Computed properties of RbAgAu2Se2 (C2/m)

RbAgAu2Se2 was derived from CsAgAu2Se2 (C2/m; itself a constructed crystal) by replacing Cs by Rb.

The geometry is from r2SCAN (our DFT code, 500 eV cutoff) under symmetry constraints. Single-point runs followed with the hybrid HSE06 (our DFT code). Values from PBEsol (our DFT code) and the machine-learned potential PET-OMat-S follow a separate relaxation.

Computing times, on virtual CPUs of a shared Intel Xeon server
Method | k-points | One run
r2SCAN (our DFT code) | 5×5×5 | 96 s on 1 CPU
PBEsol (our DFT code) | 5×5×5 | 60 s on 1 CPU
r2SCAN+D3(BJ)-ATM (our DFT code) | 5×5×5 | 57 s on 1 CPU
HISS (our DFT code) | 3×3×3 | 96 s on 1 CPU
HSE06 (our DFT code) | 3×3×3 | 94 s on 1 CPU
PET-OMat-S | n/a | under 1 s on 1 CPU
One run is the wall time to compute the 6-atom cell from scratch, at fixed geometry with those k-points, plus any analysis of its bands, orbitals and charges, which differs between methods.

The crystal is monoclinic, C2/m (No. 12), with a = 10.014 Å, b = 6.328 Å, c = 5.713 Å, β = 94.0°. Its sites are Se 4i (0.6720, 0, 0.192); Ag 2d (0, 1/2, 1/2); Rb 2a (0, 0, 0); Au 4f (1/4, 1/4, 1/2).

Property | r2SCAN | HSE06 | PBEsol | PET-OMat-S
Band gap (eV) | 1.62 | 2.07 | 1.06 | n/a
Formation energy (eV/atom) | −0.520 | n/a | −0.382 | −0.482
Volume per atom (Å³) | 30.10 | n/a | 28.57 | 32.70
Mean static permittivity | 8.7 | n/a | 10.0 | n/a
Bulk modulus (GPa) | n/a | n/a | 15 | 9
Harmonic-mean electron mass (m_e) | 0.362 | n/a | 0.325 | n/a
Harmonic-mean hole mass (m_e) | 0.47 | n/a | 0.40 | n/a
Mean electronic permittivity | 5.50 | n/a | 6.73 | n/a
Shear modulus (GPa) | n/a | n/a | 8 | 4
Debye temperature from elasticity (K) | n/a | n/a | 112 | 86
Highest TO phonon at Γ (cm⁻¹) | 248 | n/a | 254 | 239

In r2SCAN the gap is indirect; the valence edge is mainly Se p and Au d; the conduction edge is mainly Au p and Ag p. HLE16 in the program VASP disagrees on the harmonic-mean electron mass, giving 0.818 m_e.

At 0 K, r2SCAN finds no imaginary vibration at the zone centre.